Relaxed structures: Fm-3m Ag(110) on R-3c InBO3(10-11)

9 cells of Ag(110) on 4 of InBO3(10-11), with [3-3-2] along [1-210]; the film is strained by +1.8% and −4.4% in the plane and +2.2% along its normal. The learned potential PET-MAD placed the film on the substrate, for up to three pairs of terminations. DFT then relaxed up to 6 Å on each side of the interface, with the rest of the substrate held and the rest of the film rigid, and the same atoms of each slab alone.

The interface (Ag72B36In36O108), relaxed in r2SCAN+rVV10:
252
Lattice="-9.679 0 0 -4.8395 -10.667 0 0 0 43.2" pbc="T T F"
O -11.49 -6.71 6.53
O -6.65 -6.71 6.53
O -13.599 -9.422 7.005
O -8.76 -9.422 7.005
In -9.723 -7.614 6.995
In -4.883 -7.614 6.995
O -10.886 -10.535 7.281
O -6.047 -10.535 7.281
O -8.628 -5.91 7.544
O -3.788 -5.91 7.544
B -12.073 -6.063 7.577
B -7.234 -6.063 7.577
B -9.623 -10.366 7.656
B -4.783 -10.366 7.656
O -8.005 -3.203 8.532
O -3.166 -3.203 8.532
In -12.134 -9.755 8.717
In -7.294 -9.755 8.717
O -11.385 -5.635 8.708
O -6.546 -5.635 8.708
O -10.555 -8.277 8.797
O -5.716 -8.277 8.797
In -9.657 -4.37 8.789
In -4.818 -4.37 8.789
O -9.027 -0.283 8.774
O -4.188 -0.283 8.774
B -7.332 -2.809 9.627
B -2.493 -2.809 9.627
O -10.777 -2.75 9.607
O -5.938 -2.75 9.607
O -13.201 -8.03 9.685
O -8.361 -8.03 9.685
B -9.726 -8.024 9.845
B -4.886 -8.024 9.845
O -11.389 -10.525 10.59
O -6.55 -10.525 10.59
O -8.983 -5.242 10.608
O -4.144 -5.242 10.608
In -12.092 -6.492 10.726
In -7.252 -6.492 10.726
In -9.687 -1.195 10.659
In -4.848 -1.195 10.659
O -7.962 -2.462 10.829
O -3.123 -2.462 10.829
O -10.338 -7.677 11.011
O -5.498 -7.677 11.011
O -13.472 -10.228 11.706
B -12.096 -10.234 11.741
O -8.632 -10.228 11.706
B -7.256 -10.234 11.741
O -11.048 -4.871 11.706
O -6.209 -4.871 11.706
B -9.674 -4.905 11.752
B -4.835 -4.905 11.752
O -12.788 -7.332 12.613
O -7.948 -7.332 12.613
O -10.368 -1.998 12.613
O -5.529 -1.998 12.613
In -9.679 -8.627 12.754
In -4.84 -8.627 12.754
In -7.259 -3.293 12.754
In -2.42 -3.293 12.754
O -11.41 -9.922 12.894
O -6.57 -9.922 12.894
O -8.99 -4.589 12.894
O -4.151 -4.589 12.894
B -12.099 -7.019 13.765
O -10.721 -7.019 13.765
B -7.259 -7.019 13.765
O -5.881 -7.019 13.765
B -9.679 -1.686 13.765
O -8.301 -1.686 13.765
B -4.84 -1.686 13.765
O -3.462 -1.686 13.765
O -13.83 -9.45 14.636
O -8.99 -9.45 14.636
O -11.41 -4.116 14.636
O -6.57 -4.116 14.636
In -9.679 -5.411 14.776
In -4.84 -5.411 14.776
In -7.259 -0.078 14.776
In -2.42 -0.078 14.776
O -7.948 -6.707 14.916
O -3.109 -6.707 14.916
O -5.529 -1.373 14.916
O -0.689 -1.373 14.916
O -11.057 -9.137 15.787
B -9.679 -9.137 15.787
O -6.217 -9.137 15.787
B -4.84 -9.137 15.787
O -8.637 -3.804 15.787
B -7.259 -3.804 15.787
O -3.798 -3.804 15.787
B -2.42 -3.804 15.787
O -10.368 -6.234 16.658
O -5.529 -6.234 16.658
O -7.948 -0.9 16.658
O -3.109 -0.9 16.658
In -12.099 -7.529 16.798
In -7.259 -7.529 16.798
In -9.679 -2.196 16.798
In -4.84 -2.196 16.798
O -8.99 -8.824 16.939
O -4.151 -8.824 16.939
O -6.57 -3.491 16.939
O -1.731 -3.491 16.939
B -9.679 -5.921 17.809
O -8.301 -5.921 17.809
B -4.84 -5.921 17.809
O -3.462 -5.921 17.809
B -7.259 -0.588 17.809
O -5.881 -0.588 17.809
B -2.42 -0.588 17.809
O -1.042 -0.588 17.809
O -11.41 -8.352 18.68
O -6.57 -8.352 18.68
O -8.99 -3.018 18.68
O -4.151 -3.018 18.68
In -9.679 -9.647 18.821
In -4.84 -9.647 18.821
In -7.259 -4.314 18.821
In -2.42 -4.314 18.821
O -10.368 -5.609 18.961
O -5.529 -5.609 18.961
O -7.948 -0.275 18.961
O -3.109 -0.275 18.961
B -12.101 -8.044 19.837
O -8.64 -8.04 19.843
B -7.265 -8.003 19.806
O -3.804 -8.049 19.846
B -9.674 -2.72 19.838
O -6.206 -2.731 19.831
B -4.833 -2.72 19.843
O -1.371 -2.722 19.82
O -10.372 -10.486 20.726
O -5.535 -10.473 20.703
O -3.053 -5.182 20.652
O -7.903 -5.125 20.729
In -9.7 -6.396 20.818
In -7.255 -1.124 20.817
In -2.41 -1.133 20.837
In -4.82 -6.396 20.867
O -11.415 -7.732 20.986
O -6.593 -7.646 20.953
O -8.973 -2.422 20.979
O -4.144 -2.411 20.998
O -13.133 -10.208 21.848
B -4.803 -10.072 21.787
B -2.407 -4.799 21.805
O -8.325 -10.256 21.906
B -9.729 -10.205 21.922
O -10.716 -4.817 21.89
B -7.229 -4.841 21.899
O -5.851 -4.842 21.995
O -6.614 -1.975 22.633
O -1.618 -1.898 22.632
In -7.43 -8.576 22.671
O -9.065 -7.268 22.677
O -5.45 -9.418 22.823
O -4.22 -7.249 22.769
In -12.022 -8.691 22.867
O -3.184 -4.478 22.895
In -9.566 -3.2 22.914
In -4.821 -3.039 22.988
O -10.341 -9.855 23.069
O -7.934 -4.624 23.06
B -4.896 -8.263 23.651
B -9.743 -6.887 23.832
B -2.155 -2.348 23.827
O -11.113 -7.021 23.875
B -7.128 -2.096 23.933
O -6.202 -7.739 24.213
O -8.44 -1.963 24.216
O -3.425 -2.017 24.212
In -3.291 -5.991 24.385
O -13.512 -8.664 24.516
O -10.991 -3.173 24.547
In -6.984 -5.723 24.77
O -6.15 -2.504 24.825
O -9.015 -6.439 24.885
Ag -5.812 -0.551 26.325
Ag -13.406 -9.91 26.352
Ag -9.938 -2.643 26.422
Ag -3.12 -1.609 26.416
Ag -6.404 -8.673 26.469
Ag -4.702 -5.116 26.492
Ag -7.247 -3.707 26.567
Ag -9.102 -7.613 26.727
Ag -11.662 -6.346 26.722
Ag -8.526 -9.983 27.878
Ag -11.243 -8.872 27.882
Ag -4.203 -7.543 27.928
Ag -6.867 -6.24 27.887
Ag -9.475 -5.038 27.934
Ag -2.487 -3.904 27.906
Ag -0.982 -0.357 27.866
Ag -5.126 -2.725 28.027
Ag -7.937 -1.443 27.953
Ag -6.38 -8.654 29.341
Ag -13.366 -9.845 29.403
Ag -9.029 -7.504 29.431
Ag -11.663 -6.34 29.441
Ag -4.664 -5.131 29.383
Ag -7.348 -3.874 29.409
Ag -10.043 -2.71 29.357
Ag -3.028 -1.565 29.398
Ag -5.772 -0.412 29.426
Ag -6.85 -6.29 30.85
Ag -8.46 -9.866 30.881
Ag -11.164 -8.696 30.882
Ag -4.181 -7.486 30.875
Ag -9.513 -5.102 30.869
Ag -2.517 -3.94 30.869
Ag -5.209 -2.76 30.911
Ag -7.93 -1.55 30.901
Ag -0.938 -0.36 30.881
Ag -13.297 -9.859 32.323
Ag -6.307 -8.673 32.323
Ag -8.995 -7.488 32.323
Ag -11.684 -6.303 32.323
Ag -4.694 -5.118 32.323
Ag -7.382 -3.933 32.323
Ag -10.071 -2.747 32.323
Ag -3.08 -1.562 32.323
Ag -5.769 -0.377 32.323
Ag -8.454 -9.86 33.786
Ag -11.143 -8.674 33.786
Ag -4.152 -7.489 33.786
Ag -6.841 -6.304 33.786
Ag -9.53 -5.119 33.786
Ag -2.539 -3.933 33.786
Ag -5.228 -2.748 33.786
Ag -7.917 -1.563 33.786
Ag -0.926 -0.378 33.786
Ag -13.296 -9.86 35.298
Ag -6.306 -8.675 35.298
Ag -8.995 -7.489 35.298
Ag -11.683 -6.304 35.298
Ag -4.693 -5.119 35.298
Ag -7.381 -3.934 35.298
Ag -10.07 -2.748 35.298
Ag -3.08 -1.563 35.298
Ag -5.768 -0.378 35.298
Ag -8.459 -9.86 36.679
Ag -11.148 -8.675 36.679
Ag -4.157 -7.489 36.679
Ag -6.846 -6.304 36.679
Ag -9.534 -5.119 36.679
Ag -2.544 -3.934 36.679
Ag -5.233 -2.748 36.679
Ag -7.921 -1.563 36.679
Ag -0.931 -0.378 36.679

The strained slab of Fm-3m Ag(110) alone (Ag72), relaxed in r2SCAN+rVV10:
72
Lattice="-9.679 0 0 -4.8395 -10.667 0 0 0 24" pbc="T T F"
Ag -13.258 -9.84 6.903
Ag -6.268 -8.655 6.903
Ag -8.956 -7.47 6.903
Ag -11.645 -6.284 6.903
Ag -4.654 -5.099 6.903
Ag -7.343 -3.914 6.903
Ag -10.032 -2.729 6.903
Ag -3.041 -1.544 6.903
Ag -5.73 -0.358 6.903
Ag -8.417 -9.84 8.286
Ag -11.106 -8.655 8.286
Ag -4.115 -7.469 8.286
Ag -6.804 -6.284 8.286
Ag -9.492 -5.099 8.286
Ag -2.502 -3.914 8.286
Ag -5.191 -2.728 8.286
Ag -7.879 -1.543 8.286
Ag -0.889 -0.358 8.286
Ag -13.257 -9.84 9.796
Ag -6.266 -8.655 9.796
Ag -8.955 -7.469 9.796
Ag -11.644 -6.284 9.796
Ag -4.653 -5.099 9.796
Ag -7.342 -3.914 9.796
Ag -10.03 -2.728 9.796
Ag -3.04 -1.543 9.796
Ag -5.729 -0.358 9.796
Ag -8.417 -9.839 11.259
Ag -11.106 -8.654 11.259
Ag -4.115 -7.469 11.259
Ag -6.804 -6.284 11.259
Ag -9.493 -5.098 11.259
Ag -2.502 -3.913 11.259
Ag -5.191 -2.728 11.259
Ag -7.879 -1.543 11.259
Ag -0.889 -0.358 11.259
Ag -13.256 -9.839 12.741
Ag -6.266 -8.654 12.741
Ag -8.955 -7.468 12.741
Ag -11.643 -6.283 12.741
Ag -4.653 -5.098 12.741
Ag -7.341 -3.913 12.741
Ag -10.03 -2.728 12.741
Ag -3.04 -1.542 12.741
Ag -5.728 -0.357 12.741
Ag -8.414 -9.84 14.204
Ag -11.102 -8.655 14.204
Ag -4.112 -7.469 14.204
Ag -6.8 -6.284 14.204
Ag -9.489 -5.099 14.204
Ag -2.498 -3.914 14.204
Ag -5.187 -2.728 14.204
Ag -7.876 -1.543 14.204
Ag -0.885 -0.358 14.204
Ag -13.255 -9.84 15.716
Ag -6.265 -8.655 15.716
Ag -8.954 -7.47 15.716
Ag -11.642 -6.284 15.716
Ag -4.652 -5.099 15.716
Ag -7.341 -3.914 15.716
Ag -10.029 -2.729 15.716
Ag -3.039 -1.543 15.716
Ag -5.727 -0.358 15.716
Ag -8.418 -9.84 17.097
Ag -11.107 -8.655 17.097
Ag -4.117 -7.47 17.097
Ag -6.805 -6.284 17.097
Ag -9.494 -5.099 17.097
Ag -2.503 -3.914 17.097
Ag -5.192 -2.729 17.097
Ag -7.88 -1.543 17.097
Ag -0.89 -0.358 17.097
